Relaxed surfaces of Ti3NbC4 (I4/mmm)

Miller indices refer to the conventional cell with roughly a = 4.4 Å, c = 8.7 Å. A slab's termination, or an adsorbate's site, needn't be the most stable one. Unless it was free, the lattice is the bulk crystal's, which may come from another functional.

A (001) slab (8 C, 2 Nb and 6 Ti atoms), relaxed in r2SCAN with the first 8 atoms held:
16
Lattice="4.3729 0 0 0 4.3729 0 0 0 21.3464" pbc="T T F"
C 2.186 0 6.104
C 0 2.186 6.104
Nb 0 0 6.247
Ti 2.186 2.186 6.246
C 0 0 8.341
Ti 2.186 0 8.323
Ti 0 2.186 8.323
C 2.186 2.186 8.305
Ti 0 0 10.493
C 2.186 0 10.511
C 0 2.186 10.511
Nb 2.186 2.186 10.49
Ti 2.186 0 12.598
Ti 0 2.186 12.598
C 0 0 12.697
C 2.186 2.186 12.713

A (001) slab (8 C, 2 Nb and 6 Ti atoms), relaxed in r2SCAN with the first 8 atoms held:
16
Lattice="4.3729 0 0 0 4.3729 0 0 0 21.3464" pbc="T T F"
C 0 0 6.145
C 2.186 2.186 6.129
Ti 2.186 0 6.246
Ti 0 2.186 6.246
Ti 0 0 8.341
C 2.186 0 8.341
C 0 2.186 8.341
Nb 2.186 2.186 8.341
C 0 0 10.539
Ti 2.186 0 10.495
Ti 0 2.186 10.495
C 2.186 2.186 10.552
Nb 0 0 12.605
Ti 2.186 2.186 12.597
C 2.186 0 12.739
C 0 2.186 12.739

A (001) slab with H added as an adsorbate (16 C, 1 H, 4 Nb and 12 Ti atoms), relaxed in r2SCAN with the first 16 atoms held:
33
Lattice="4.3729 4.3729 0 -4.3729 4.3729 0 0 0 21.3464" pbc="T T F"
C 0 2.186 6.104
C -2.186 4.373 6.104
C 2.186 4.373 6.104
C 0 6.559 6.104
Nb 0 0 6.247
Ti -2.186 2.186 6.246
Ti 2.186 2.186 6.246
Nb 0 4.373 6.247
C 0 0 8.341
C -2.186 2.186 8.305
Ti 0 2.186 8.323
C 2.186 2.186 8.305
Ti -2.186 4.373 8.323
C 0 4.373 8.341
Ti 2.186 4.373 8.323
Ti 0 6.559 8.323
Ti 0 0 10.482
Nb -2.186 2.187 10.481
C 0 2.183 10.519
Nb 2.187 2.187 10.481
C -2.19 4.373 10.519
Ti 0 4.373 10.456
C 2.191 4.373 10.519
C 0 6.563 10.519
Ti 0.001 2.228 12.58
Ti -2.145 4.374 12.58
Ti 2.145 4.374 12.58
Ti 0.001 6.518 12.58
C -2.186 2.187 12.716
C 2.188 2.188 12.716
C 0.001 4.374 12.704
C 0.002 0.002 12.753
H 4.361 4.361 13.871

A (001) slab with H added as an adsorbate (16 C, 1 H, 4 Nb and 12 Ti atoms), relaxed in r2SCAN with the first 16 atoms held:
33
Lattice="4.3729 4.3729 0 -4.3729 4.3729 0 0 0 21.3464" pbc="T T F"
C 0 0 6.145
C -2.186 2.186 6.129
C 2.186 2.186 6.129
C 0 4.373 6.145
Ti 0 2.186 6.246
Ti -2.186 4.373 6.246
Ti 2.186 4.373 6.246
Ti 0 6.559 6.246
Ti 0 0 8.341
Nb -2.186 2.186 8.341
C 0 2.186 8.341
Nb 2.186 2.186 8.341
C -2.186 4.373 8.341
Ti 0 4.373 8.341
C 2.186 4.373 8.341
C 0 6.559 8.341
C 0 0.002 10.539
Ti 0 2.186 10.486
Ti -2.187 4.373 10.492
C 0 4.37 10.539
Ti 2.186 4.373 10.492
Ti 0 6.559 10.477
C -2.179 2.186 10.559
C 2.178 2.186 10.559
Nb -0.001 4.421 12.587
Ti -2.163 6.559 12.582
Ti 2.164 6.559 12.581
Nb -0.001 8.698 12.587
C -2.185 4.373 12.732
C 2.188 4.373 12.732
C 0.001 2.186 12.84
C 0 6.559 12.758
H -0.021 2.186 13.961
